Relaxed structures from a DFT study of Zr on Ga's site at the I1 stacking fault on (0001) in GaN (P63mc)

They can include metastable forms and reference structures, such as a clean host or a free molecule. Learned potentials proposed many of the starting structures, and made any amorphous part.

A guest at one site (Ga107N108Zr, charge +1), relaxed in r2SCAN:
216
Lattice="9.551 -5.5143 0 0 11.0286 0 -1.5918 0.9191 23.3344" pbc="T T T"
Ga 1.591 2.757 -0.001
N 4.775 -2.758 1.948
N 6.367 -0.001 1.947
N 7.959 2.757 1.948
N 6.367 5.514 1.947
N 1.591 8.271 1.947
N 7.96 -2.759 1.953
N -0.001 0.002 1.953
N 3.184 0.002 1.953
N 1.591 2.757 1.956
N 4.774 2.756 1.953
N 0.001 5.513 1.953
N 3.182 5.513 1.953
Ga 4.777 -0.92 2.579
Ga 7.958 -0.919 2.579
Ga 0.001 1.838 2.588
Ga 3.182 1.838 2.588
Ga 6.368 1.837 2.579
Ga 1.592 4.594 2.588
Ga 4.776 4.595 2.579
Ga 7.957 4.594 2.579
Ga 0 7.353 2.579
Ga 3.183 7.353 2.579
Ga 6.366 7.351 2.579
Ga 1.591 10.108 2.579
N 4.777 -0.92 4.536
N 7.956 -0.918 4.536
N 6.369 1.836 4.536
N 4.778 4.596 4.536
N 7.957 4.594 4.536
N 0 7.354 4.536
N 3.183 7.354 4.536
N 6.365 7.351 4.536
N 1.592 10.106 4.536
N 0.002 1.839 4.553
N 3.181 1.839 4.553
N 1.592 4.593 4.553
Ga 4.775 -2.758 5.166
Ga 7.951 -2.754 5.161
Ga 3.184 -0.009 5.162
Ga 6.366 0 5.169
Ga 1.592 2.757 5.185
Ga 4.783 2.76 5.162
Ga 7.959 2.757 5.166
Ga -0.008 5.519 5.162
Ga 3.191 5.519 5.162
Ga 6.368 5.515 5.169
Ga 1.592 8.27 5.169
Ga -0.001 11.019 5.161
N 4.775 -2.758 7.124
N 7.944 -2.753 7.121
N 3.186 -0.016 7.121
N 6.367 0 7.129
N 4.79 2.762 7.121
N 7.959 2.757 7.124
N -0.012 5.524 7.121
N 3.195 5.524 7.121
N 6.367 5.514 7.129
N 1.592 8.271 7.129
N -0.003 11.013 7.121
N 1.591 2.757 7.186
Ga -0.041 1.814 7.716
Ga 3.224 1.814 7.716
Ga 1.592 4.642 7.716
Ga 4.783 -0.927 7.761
Ga 7.956 -0.918 7.761
Ga 6.377 1.835 7.761
Ga 4.778 4.596 7.761
Ga 7.951 4.588 7.761
Ga 6.357 7.349 7.761
Ga -0.003 7.362 7.761
Ga 3.186 7.362 7.761
Ga 1.592 10.106 7.761
N 1.592 -0.912 9.722
N 4.795 -0.935 9.719
N 7.965 -0.923 9.722
N -0.102 1.779 9.689
N 3.284 1.779 9.689
N 6.39 1.828 9.719
N 4.769 4.591 9.722
N 7.939 4.58 9.719
N 1.592 4.711 9.689
N 6.344 7.343 9.719
N -0.004 7.376 9.719
N 3.187 7.376 9.719
Zr 1.591 2.756 10.309
Ga 4.775 -2.758 10.37
Ga 7.897 -2.755 10.37
Ga 3.212 -0.055 10.37
Ga 6.37 -0.002 10.366
Ga 4.837 2.76 10.37
Ga 7.959 2.757 10.37
Ga 6.364 5.512 10.366
Ga -0.034 5.566 10.37
Ga 3.217 5.566 10.37
Ga 1.591 8.274 10.366
Ga -0.029 10.973 10.37
N 4.775 -2.758 12.321
N 7.956 -2.757 12.318
N 3.184 -0.003 12.318
N 6.367 0 12.318
N 4.778 2.757 12.318
N 7.959 2.757 12.321
N -0.002 5.516 12.318
N 3.185 5.516 12.318
N 6.367 5.514 12.318
N 1.591 8.271 12.318
N -0.002 11.026 12.318
N 1.591 2.757 12.379
Ga 6.36 -1.836 12.975
Ga 1.591 0.885 13
Ga 4.778 0.917 12.973
Ga 7.953 0.923 12.975
Ga -0.029 3.692 13
Ga 3.212 3.692 13
Ga 6.373 3.679 12.975
Ga 1.591 6.436 12.973
Ga 4.781 6.437 12.975
Ga 7.956 6.431 12.973
Ga -0.001 9.183 12.975
Ga 3.184 9.183 12.975
N 7.959 -4.595 14.917
N 6.366 -1.838 14.919
N 1.591 0.913 14.93
N 4.774 0.919 14.917
N 7.958 0.919 14.919
N -0.005 3.678 14.93
N 3.188 3.678 14.93
N 6.367 3.676 14.919
N 1.591 6.432 14.917
N 4.775 6.433 14.919
N 0 9.19 14.919
N 3.183 9.19 14.919
Ga 4.775 -2.758 15.567
Ga 7.953 -2.76 15.572
Ga 3.188 -0.004 15.572
Ga 6.367 0 15.567
Ga 1.591 2.757 15.566
Ga 4.78 2.754 15.572
Ga 7.959 2.757 15.567
Ga -0.001 5.52 15.572
Ga 3.184 5.52 15.572
Ga 6.367 5.514 15.567
Ga 1.591 8.271 15.567
Ga -0.005 11.025 15.572
N 4.775 -2.758 17.512
N 7.958 -2.758 17.514
N 3.184 -0.001 17.515
N 6.367 0 17.512
N 1.591 2.757 17.511
N 4.776 2.756 17.515
N 7.959 2.757 17.512
N 0 5.515 17.514
N 3.183 5.515 17.514
N 6.367 5.514 17.512
N 1.591 8.271 17.512
N -0.002 11.028 17.514
Ga 6.366 -1.838 18.157
Ga 1.591 0.919 18.156
Ga 4.776 0.918 18.158
Ga 7.958 0.919 18.157
Ga -0.001 3.676 18.156
Ga 3.183 3.676 18.156
Ga 6.368 3.676 18.157
Ga 1.591 6.434 18.158
Ga 4.776 6.433 18.157
Ga 7.958 6.433 18.158
Ga -0.001 9.189 18.157
Ga 3.183 9.189 18.157
N 7.959 -4.595 20.105
N 3.183 -1.839 20.105
N 6.367 -1.838 20.105
N 1.591 0.919 20.104
N 4.775 0.918 20.106
N 7.959 0.918 20.105
N 0 3.676 20.104
N 3.183 3.676 20.104
N 6.367 3.676 20.104
N 1.591 6.433 20.105
N 4.775 6.433 20.105
N 0 9.19 20.105
Ga 4.775 -2.757 20.744
Ga 7.959 -2.757 20.745
Ga 0 0 20.744
Ga 3.183 0 20.744
Ga 6.367 -0.001 20.745
Ga 1.591 2.757 20.744
Ga 4.775 2.757 20.744
Ga 7.959 2.756 20.744
Ga -0.001 5.514 20.745
Ga 3.183 5.514 20.744
Ga 6.367 5.514 20.744
Ga 1.591 8.271 20.744
N 4.776 -2.757 22.695
N 7.96 -2.757 22.696
N 0 0 22.696
N 3.182 0 22.695
N 6.368 -0.001 22.696
N 1.591 2.757 22.696
N 4.774 2.757 22.695
N 7.959 2.756 22.695
N 0 5.513 22.696
N 3.183 5.513 22.696
N 6.368 5.514 22.695
N 1.591 8.27 22.695
Ga 3.183 -1.838 23.329
Ga 6.368 -1.839 23.332
Ga -1.592 0.92 23.332
Ga 1.591 0.92 23.332
Ga 4.775 0.919 23.328
Ga 3.182 3.675 23.332
Ga 6.367 3.676 23.329
Ga -1.591 6.433 23.332
Ga 1.591 6.432 23.332
Ga 4.775 6.433 23.329
Ga 0 9.19 23.329

A guest at one site (Ga107N108Zr, charge +1), relaxed in r2SCAN:
216
Lattice="9.551 -5.5143 0 0 11.0286 0 -1.5918 0.9191 23.3344" pbc="T T T"
Ga 4.776 -2.757 0.002
Ga 7.959 -2.757 0.003
Ga 0 0 0.002
Ga 3.184 0 0.002
Ga 6.368 -0.001 0.002
Ga 1.592 2.757 0.002
Ga 4.775 2.757 0.002
Ga 7.959 2.757 0.003
Ga 0 5.514 0.002
Ga 3.184 5.514 0.003
Ga 6.367 5.514 0.002
Ga 1.592 8.271 0.002
N 4.776 -2.757 1.952
N 7.96 -2.758 1.953
N 0 0 1.953
N 3.184 0 1.953
N 6.367 -0.001 1.952
N 1.592 2.757 1.953
N 4.775 2.757 1.952
N 7.959 2.757 1.953
N 0 5.514 1.952
N 3.184 5.514 1.953
N 6.368 5.514 1.952
N 1.592 8.272 1.952
Ga 6.368 -3.676 2.587
Ga 1.592 -0.919 2.588
Ga 4.776 -0.919 2.588
Ga 7.959 -0.919 2.587
Ga 0 1.838 2.588
Ga 3.184 1.838 2.588
Ga 6.367 1.838 2.586
Ga 1.592 4.595 2.588
Ga 4.775 4.595 2.587
Ga 7.959 4.595 2.588
Ga 0 7.352 2.587
Ga 3.184 7.353 2.586
N 6.368 -3.677 4.54
N 1.592 -0.919 4.543
N 4.776 -0.92 4.542
N 7.96 -0.92 4.54
N 0 1.838 4.543
N 3.184 1.838 4.543
N 6.367 1.838 4.54
N 1.592 4.596 4.543
N 4.775 4.595 4.54
N 7.959 4.595 4.543
N 0 7.353 4.54
N 3.184 7.353 4.54
Ga 7.959 -2.757 5.172
Ga 0 -0.001 5.173
Ga 3.184 -0.001 5.173
Ga 6.369 0 5.171
Ga 1.592 2.758 5.173
Ga 4.776 2.757 5.172
Ga 7.959 2.755 5.171
Ga -0.001 5.515 5.171
Ga 3.185 5.515 5.171
Ga 6.366 5.515 5.171
Ga 1.592 8.27 5.172
Ga 4.776 8.27 5.171
N 7.959 -2.757 7.13
N 3.186 -0.002 7.133
N 6.372 0 7.127
N 1.592 2.76 7.133
N 4.776 2.757 7.13
N 7.957 2.753 7.127
N -0.002 5.518 7.127
N 3.186 5.518 7.127
N 6.363 5.514 7.127
N 1.592 8.271 7.13
N 4.778 8.267 7.127
N -0.002 11.027 7.133
Ga 4.785 -0.924 7.747
Ga 1.592 4.606 7.747
Ga 7.95 4.59 7.747
Ga 7.962 -0.919 7.761
Ga -0.002 1.839 7.753
Ga 3.186 1.839 7.753
Ga 6.366 1.836 7.761
Ga 4.773 4.595 7.761
Ga -0.001 7.354 7.76
Ga 3.185 7.354 7.76
Ga 6.369 7.35 7.76
Ga 1.592 10.107 7.753
N 1.592 -0.917 9.722
N 4.794 -0.93 9.705
N 7.966 -0.921 9.721
N 0.002 1.837 9.722
N 3.182 1.837 9.722
N 6.363 1.833 9.721
N 1.592 4.616 9.705
N 4.769 4.593 9.721
N 7.941 4.585 9.705
N 6.373 7.348 9.721
N -0.001 7.359 9.721
N 3.185 7.359 9.721
Ga 3.211 -0.016 10.3
Ga 6.376 -0.004 10.349
Ga 1.592 2.788 10.3
Ga 7.952 2.751 10.349
Ga -0.001 5.523 10.349
Ga 3.185 5.523 10.349
Ga 6.359 5.511 10.349
Ga 4.783 8.266 10.349
Ga -0.026 11.013 10.3
Ga 7.959 -2.757 10.353
Ga 4.777 2.757 10.353
Ga 1.592 8.27 10.353
N 7.965 -2.761 12.317
N 3.269 -0.049 12.28
N 6.388 -0.01 12.31
N 7.941 2.744 12.309
N 4.77 2.754 12.317
N 1.592 2.856 12.28
N -0.001 5.537 12.309
N 3.186 5.537 12.31
N 6.347 5.504 12.309
N 1.592 8.278 12.317
N 4.795 8.259 12.309
N -0.085 10.979 12.28
Ga 6.371 -1.84 12.963
Zr 1.592 0.919 12.956
Ga 4.833 0.919 12.963
Ga 7.959 0.919 12.963
Ga -0.029 3.726 12.963
Ga 3.213 3.726 12.963
Ga 6.364 3.674 12.963
Ga 1.592 6.437 12.963
Ga 4.776 6.433 12.963
Ga 7.902 6.433 12.963
Ga -0.028 9.14 12.963
Ga 3.213 9.141 12.963
N 3.186 -1.839 14.913
N 6.369 -1.839 14.913
N 4.777 0.917 14.913
N 7.959 0.919 14.913
N 0.001 3.678 14.912
N 3.183 3.678 14.912
N 6.366 3.675 14.913
N 1.592 6.435 14.913
N 4.776 6.433 14.913
N 7.958 6.432 14.912
N -0.002 9.19 14.913
N 1.592 0.919 15.007
Ga 4.782 -2.762 15.566
Ga 7.958 -2.756 15.565
Ga 3.22 -0.021 15.604
Ga 6.375 -0.003 15.566
Ga 1.592 2.799 15.604
Ga 4.777 2.758 15.565
Ga 7.953 2.752 15.566
Ga -0.001 5.522 15.566
Ga 3.185 5.522 15.566
Ga 6.361 5.511 15.566
Ga 1.592 8.269 15.565
Ga -0.036 11.008 15.604
N 4.776 -2.758 17.51
N 7.96 -2.758 17.51
N 3.19 -0.004 17.53
N 6.368 0 17.51
N 1.592 2.764 17.53
N 4.775 2.756 17.51
N 7.959 2.757 17.51
N 0 5.515 17.51
N 3.184 5.515 17.51
N 6.367 5.514 17.51
N 1.592 8.272 17.51
N -0.006 11.025 17.53
Ga 6.367 -1.838 18.158
Ga 1.592 0.919 18.162
Ga 4.783 0.922 18.167
Ga 7.959 0.919 18.159
Ga -0.006 3.681 18.167
Ga 3.19 3.681 18.167
Ga 6.368 3.676 18.158
Ga 1.592 6.433 18.158
Ga 4.776 6.433 18.159
Ga 7.952 6.436 18.167
Ga -0.001 9.182 18.167
Ga 3.185 9.182 18.167
N 7.958 -4.594 20.109
N 6.367 -1.838 20.104
N 1.592 0.919 20.105
N 4.777 0.92 20.109
N 7.959 0.919 20.104
N -0.002 3.677 20.109
N 3.185 3.677 20.109
N 6.368 3.676 20.103
N 1.592 6.433 20.103
N 4.776 6.433 20.104
N 0 9.188 20.109
N 3.184 9.188 20.109
Ga 0 0 20.75
Ga 3.184 0 20.749
Ga 1.592 2.757 20.75
Ga 4.777 -2.758 20.75
Ga 7.958 -2.757 20.752
Ga 6.369 -0.001 20.75
Ga 4.777 2.758 20.752
Ga 7.958 2.756 20.75
Ga 0 5.515 20.75
Ga 3.184 5.516 20.75
Ga 6.366 5.513 20.75
Ga 1.592 8.27 20.752
N 4.776 -2.758 22.697
N 7.959 -2.757 22.698
N 0 0 22.697
N 3.184 0 22.696
N 6.368 -0.001 22.697
N 1.592 2.757 22.697
N 4.776 2.757 22.698
N 7.959 2.757 22.697
N 0 5.514 22.697
N 3.184 5.515 22.697
N 6.367 5.514 22.697
N 1.592 8.271 22.698

A guest at one site (Ga107N108Zr, charge +1), relaxed in r2SCAN:
216
Lattice="9.551 -5.5143 0 0 11.0286 0 -1.5918 0.9191 23.3344" pbc="T T T"
N 7.957 -2.756 1.943
N 6.37 -0.001 1.943
N 7.961 2.759 1.943
N -0.002 5.515 1.943
N 3.184 5.517 1.943
N 6.37 5.515 1.943
N 1.592 8.269 1.943
N 4.775 8.269 1.943
N -0.002 11.027 1.943
N 3.184 0.002 1.96
N 1.594 2.756 1.96
N 4.774 2.756 1.96
Ga 6.367 -3.676 2.573
Ga 4.783 -0.924 2.569
Ga 7.96 -0.92 2.576
Ga -0.008 1.835 2.569
Ga 3.184 1.838 2.592
Ga 6.376 1.835 2.569
Ga 1.591 4.604 2.569
Ga 4.777 4.604 2.569
Ga 7.958 4.595 2.576
Ga 0 7.352 2.573
Ga 3.184 7.354 2.576
Ga 1.585 10.104 2.569
N 6.368 -3.676 4.53
N 4.787 -0.929 4.528
N 7.959 -0.919 4.536
N -0.015 1.833 4.528
N 6.382 1.833 4.528
N 1.589 4.61 4.528
N 4.779 4.61 4.528
N 7.96 4.596 4.536
N 0 7.353 4.53
N 3.184 7.352 4.536
N 1.58 10.099 4.528
N 3.184 1.838 4.594
Ga 3.184 -0.046 5.124
Ga 1.552 2.781 5.124
Ga 4.816 2.78 5.124
Ga 7.949 -2.754 5.167
Ga 6.37 -0.001 5.169
Ga 7.969 2.76 5.167
Ga -0.008 5.522 5.167
Ga 3.184 5.517 5.169
Ga 6.375 5.522 5.167
Ga 1.59 8.261 5.167
Ga 4.778 8.261 5.167
Ga -0.002 11.027 5.169
N 7.936 -2.747 7.125
N 3.184 -0.117 7.096
N 0.008 0.004 7.13
N 6.36 0.004 7.13
N 1.491 2.816 7.096
N 4.877 2.815 7.096
N 7.983 2.767 7.125
N -0.02 5.53 7.125
N 3.184 5.506 7.13
N 6.388 5.53 7.125
N 1.589 8.246 7.125
N 4.779 8.246 7.125
Zr 3.184 1.838 7.718
Ga 6.368 -3.676 7.778
Ga 4.807 -0.972 7.778
Ga 7.956 -0.917 7.774
Ga -0.062 1.838 7.778
Ga 6.429 1.838 7.778
Ga 1.561 4.649 7.778
Ga 4.806 4.649 7.778
Ga 7.963 4.597 7.774
Ga 3.184 7.348 7.774
Ga 0 7.353 7.778
Ga 1.561 10.056 7.778
N 6.368 -3.676 9.728
N 4.776 -0.922 9.725
N 7.958 -0.918 9.724
N -0.003 1.839 9.725
N 6.37 1.839 9.726
N 1.589 4.597 9.726
N 4.778 4.597 9.725
N 7.961 4.596 9.724
N 0 7.352 9.728
N 3.184 7.351 9.724
N 1.592 10.106 9.725
N 3.184 1.838 9.781
Ga 7.953 -2.753 10.378
Ga 3.184 -0.034 10.404
Ga 6.37 -0.001 10.375
Ga 1.562 2.774 10.404
Ga 4.805 2.774 10.404
Ga 7.966 2.761 10.378
Ga -0.007 5.518 10.378
Ga 3.184 5.517 10.375
Ga 6.375 5.518 10.378
Ga 1.592 8.263 10.378
Ga 4.776 8.263 10.378
Ga -0.002 11.027 10.375
N 7.958 -2.756 12.323
N 0.001 0.001 12.321
N 3.184 -0.005 12.335
N 6.366 0.001 12.321
N 1.587 2.76 12.335
N 4.78 2.76 12.335
N 7.96 2.758 12.323
N -0.001 5.514 12.323
N 3.184 5.513 12.321
N 6.369 5.514 12.323
N 1.593 8.27 12.323
N 4.775 8.27 12.323
Ga 7.96 -4.594 12.973
Ga 6.366 -1.838 12.973
Ga 1.589 0.917 12.978
Ga 4.778 0.917 12.978
Ga 7.958 0.92 12.973
Ga -0.007 3.68 12.981
Ga 3.184 3.679 12.978
Ga 6.374 3.68 12.981
Ga 1.591 6.432 12.973
Ga 4.776 6.432 12.973
Ga 0.002 9.19 12.973
Ga 3.184 9.182 12.981
N 7.96 -4.595 14.918
N 6.367 -1.838 14.918
N 1.592 0.919 14.92
N 4.776 0.919 14.92
N 7.959 0.919 14.918
N -0.001 3.677 14.923
N 3.184 3.676 14.92
N 6.369 3.677 14.923
N 1.592 6.433 14.918
N 4.776 6.433 14.918
N 0.001 9.191 14.918
N 3.184 9.189 14.923
Ga 4.776 -2.758 15.564
Ga 7.958 -2.757 15.564
Ga 0 0 15.564
Ga 3.184 -0.001 15.564
Ga 6.368 0 15.564
Ga 1.591 2.757 15.564
Ga 4.776 2.757 15.564
Ga 7.96 2.757 15.564
Ga 0 5.515 15.564
Ga 3.184 5.515 15.564
Ga 6.368 5.515 15.564
Ga 1.591 8.27 15.564
N 4.776 -2.758 17.511
N 7.959 -2.757 17.511
N 0 0 17.511
N 3.183 0 17.511
N 6.367 0 17.511
N 1.592 2.757 17.512
N 4.775 2.757 17.511
N 7.96 2.757 17.511
N 0 5.514 17.511
N 3.183 5.514 17.511
N 6.368 5.515 17.512
N 1.592 8.271 17.512
Ga 7.96 -4.595 18.152
Ga 3.184 -1.838 18.15
Ga 6.368 -1.838 18.151
Ga 1.592 0.919 18.152
Ga 4.775 0.919 18.151
Ga 7.959 0.919 18.151
Ga 0 3.676 18.151
Ga 3.183 3.676 18.152
Ga 6.367 3.676 18.15
Ga 1.592 6.433 18.152
Ga 4.775 6.433 18.151
Ga 0 9.191 18.151
N 7.96 -4.595 20.103
N 3.184 -1.837 20.101
N 6.368 -1.839 20.102
N 1.592 0.92 20.103
N 4.775 0.919 20.103
N 7.96 0.919 20.102
N 0.001 3.676 20.103
N 3.183 3.676 20.103
N 6.367 3.676 20.101
N 1.592 6.432 20.103
N 4.775 6.433 20.102
N 0 9.191 20.102
Ga 4.775 -2.757 20.736
Ga 7.96 -2.757 20.739
Ga 0.001 0 20.739
Ga 3.183 0 20.738
Ga 6.367 0 20.735
Ga 1.592 2.757 20.74
Ga 4.775 2.758 20.738
Ga 7.959 2.757 20.736
Ga 0 5.513 20.739
Ga 3.184 5.513 20.739
Ga 6.367 5.514 20.735
Ga 1.592 8.271 20.735
N 4.775 -2.757 22.689
N 7.961 -2.756 22.694
N 0.002 0.001 22.694
N 3.182 0.001 22.694
N 6.367 0 22.689
N 1.592 2.757 22.697
N 4.774 2.758 22.694
N 7.959 2.757 22.689
N 0 5.512 22.694
N 3.184 5.512 22.694
N 6.368 5.514 22.689
N 1.592 8.271 22.689
Ga 7.958 -4.596 23.321
Ga 6.366 -1.837 23.321
Ga 1.592 0.92 23.33
Ga 4.776 0.919 23.321
Ga 7.958 0.919 23.321
Ga 0.001 3.675 23.33
Ga 3.182 3.675 23.33
Ga 6.368 3.677 23.321
Ga 1.592 6.434 23.321
Ga 4.777 6.434 23.321
Ga 0 9.189 23.321
Ga 3.183 9.189 23.321

A guest at one site (Ga107N108Zr, charge +1), relaxed in r2SCAN:
216
Lattice="9.551 -5.5143 0 0 11.0286 0 -1.5918 0.9191 23.3344" pbc="T T T"
Ga 7.959 -2.757 0.007
Ga 0 -0.001 0.009
Ga 3.184 0 0.007
Ga 6.369 -0.001 0.009
Ga 1.592 2.757 0.007
Ga 4.776 2.757 0.007
Ga 7.96 2.757 0.007
Ga 0 5.514 0.008
Ga 3.184 5.515 0.009
Ga 6.368 5.514 0.008
Ga 1.592 8.27 0.008
Ga 4.776 8.27 0.008
N 4.776 -2.758 1.955
N 7.96 -2.757 1.955
N 0 0 1.955
N 3.184 0 1.954
N 6.368 -0.001 1.956
N 1.592 2.757 1.954
N 4.776 2.757 1.954
N 7.96 2.757 1.955
N 0 5.514 1.955
N 3.184 5.514 1.955
N 6.368 5.514 1.955
N 1.592 8.271 1.955
Ga 6.368 -3.676 2.594
Ga 1.592 -0.919 2.594
Ga 4.776 -0.919 2.594
Ga 7.96 -0.92 2.595
Ga 0.001 1.838 2.595
Ga 3.184 1.838 2.595
Ga 6.368 1.838 2.594
Ga 1.592 4.595 2.595
Ga 4.776 4.595 2.594
Ga 7.96 4.595 2.595
Ga 0 7.352 2.594
Ga 3.184 7.352 2.595
N 6.369 -3.676 4.545
N 1.592 -0.919 4.545
N 4.775 -0.919 4.545
N 7.961 -0.92 4.546
N 0.001 1.838 4.546
N 3.184 1.838 4.546
N 6.367 1.838 4.545
N 1.592 4.594 4.546
N 4.775 4.594 4.545
N 7.96 4.595 4.545
N 0.001 7.351 4.545
N 3.184 7.351 4.545
Ga 4.776 -2.757 5.179
Ga 7.96 -2.758 5.182
Ga 0.001 0 5.182
Ga 3.184 0 5.182
Ga 6.368 -0.001 5.179
Ga 1.592 2.757 5.182
Ga 4.775 2.756 5.182
Ga 7.96 2.757 5.179
Ga 0.001 5.513 5.182
Ga 3.184 5.513 5.182
Ga 6.367 5.514 5.179
Ga 1.592 8.271 5.179
N 4.776 -2.758 7.132
N 7.961 -2.759 7.137
N 0 0.001 7.137
N 3.184 0.001 7.137
N 6.369 -0.001 7.132
N 1.592 2.757 7.138
N 4.775 2.756 7.137
N 7.96 2.757 7.132
N 0.002 5.513 7.137
N 3.183 5.513 7.137
N 6.367 5.513 7.132
N 1.592 8.272 7.132
Ga 1.592 -0.92 7.766
Ga 4.778 -0.92 7.763
Ga 7.96 -0.919 7.766
Ga 0.002 1.839 7.771
Ga 3.183 1.839 7.771
Ga 6.369 1.836 7.763
Ga 1.592 4.593 7.771
Ga 4.776 4.595 7.766
Ga 7.958 4.594 7.763
Ga 0.001 7.354 7.763
Ga 3.184 7.354 7.763
Ga 6.367 7.351 7.763
N 1.592 -0.919 9.724
N 4.78 -0.92 9.719
N 7.96 -0.92 9.724
N 0.003 1.839 9.735
N 3.182 1.839 9.734
N 6.371 1.835 9.719
N 1.592 4.592 9.734
N 4.776 4.595 9.724
N 7.956 4.594 9.719
N 6.365 7.349 9.719
N 0.002 7.356 9.719
N 3.183 7.356 9.719
Ga 4.776 -2.757 10.348
Ga 7.952 -2.759 10.344
Ga 3.189 -0.006 10.344
Ga 4.783 2.755 10.344
Ga 7.96 2.757 10.348
Ga -0.002 5.521 10.344
Ga 3.186 5.521 10.344
Ga -0.005 11.023 10.344
Ga 6.369 -0.001 10.352
Ga 1.592 2.757 10.366
Ga 6.367 5.514 10.352
Ga 1.592 8.272 10.352
N 4.776 -2.757 12.308
N 7.945 -2.761 12.306
N 3.194 -0.011 12.306
N 6.366 0.001 12.314
N 4.79 2.753 12.306
N 7.96 2.757 12.308
N -0.004 5.528 12.306
N 3.188 5.528 12.306
N 6.369 5.515 12.314
N 1.592 8.27 12.314
N -0.01 11.018 12.306
N 1.592 2.757 12.371
Ga 6.358 -1.835 12.948
Ga 1.592 0.872 12.907
Ga 4.777 0.918 12.949
Ga 7.951 0.926 12.948
Ga -0.04 3.699 12.907
Ga 3.224 3.699 12.907
Ga 6.378 3.68 12.948
Ga 1.592 6.435 12.949
Ga 4.784 6.44 12.948
Ga 7.958 6.432 12.949
Ga -0.002 9.179 12.948
Ga 3.186 9.179 12.948
N 7.967 -4.591 14.91
N 6.344 -1.828 14.905
N 1.592 0.802 14.878
N 4.768 0.923 14.911
N 7.939 0.935 14.905
N -0.101 3.734 14.878
N 3.285 3.734 14.878
N 6.392 3.686 14.905
N 1.592 6.424 14.91
N 4.796 6.449 14.905
N -0.003 9.165 14.905
N 3.187 9.165 14.905
Zr 1.592 2.757 15.501
Ga 4.776 -2.757 15.559
Ga 7.897 -2.758 15.558
Ga 3.216 -0.054 15.559
Ga 6.364 0.002 15.555
Ga 4.838 2.756 15.559
Ga 7.96 2.757 15.559
Ga 6.372 5.516 15.555
Ga -0.03 5.568 15.559
Ga 3.215 5.568 15.559
Ga 1.592 8.267 15.555
Ga -0.031 10.975 15.559
N 4.776 -2.757 17.507
N 7.957 -2.756 17.505
N 3.185 -0.003 17.505
N 6.367 0.001 17.505
N 4.779 2.758 17.505
N 7.96 2.757 17.507
N -0.002 5.516 17.505
N 3.186 5.516 17.505
N 6.369 5.515 17.505
N 1.592 8.27 17.505
N 0 11.025 17.505
N 1.592 2.757 17.563
Ga 6.361 -1.835 18.16
Ga 1.592 0.884 18.185
Ga 4.778 0.918 18.158
Ga 7.953 0.923 18.16
Ga -0.03 3.694 18.185
Ga 3.214 3.694 18.185
Ga 6.375 3.68 18.16
Ga 1.592 6.436 18.158
Ga 4.783 6.437 18.16
Ga 7.957 6.432 18.158
Ga 0 9.182 18.16
Ga 3.184 9.182 18.16
N 7.96 -4.595 20.102
N 3.184 -1.839 20.103
N 6.367 -1.838 20.103
N 1.592 0.914 20.115
N 4.775 0.919 20.102
N 7.959 0.919 20.103
N -0.004 3.679 20.114
N 3.188 3.679 20.114
N 6.368 3.676 20.103
N 1.592 6.432 20.102
N 4.777 6.433 20.103
N 0 9.19 20.103
Ga 4.776 -2.757 20.752
Ga 7.954 -2.76 20.757
Ga 3.189 -0.004 20.757
Ga 6.368 0 20.752
Ga 1.592 2.757 20.751
Ga 4.781 2.755 20.757
Ga 7.96 2.757 20.752
Ga -0.001 5.52 20.757
Ga 3.185 5.52 20.757
Ga 6.368 5.514 20.752
Ga 1.592 8.271 20.752
Ga -0.004 11.025 20.757
N 4.776 -2.757 22.697
N 7.959 -2.758 22.699
N 3.185 -0.001 22.699
N 6.368 0 22.696
N 1.592 2.757 22.695
N 4.777 2.756 22.699
N 7.96 2.757 22.697
N 0 5.515 22.699
N 3.184 5.515 22.699
N 6.368 5.514 22.697
N 1.592 8.271 22.697
N -0.001 11.028 22.699
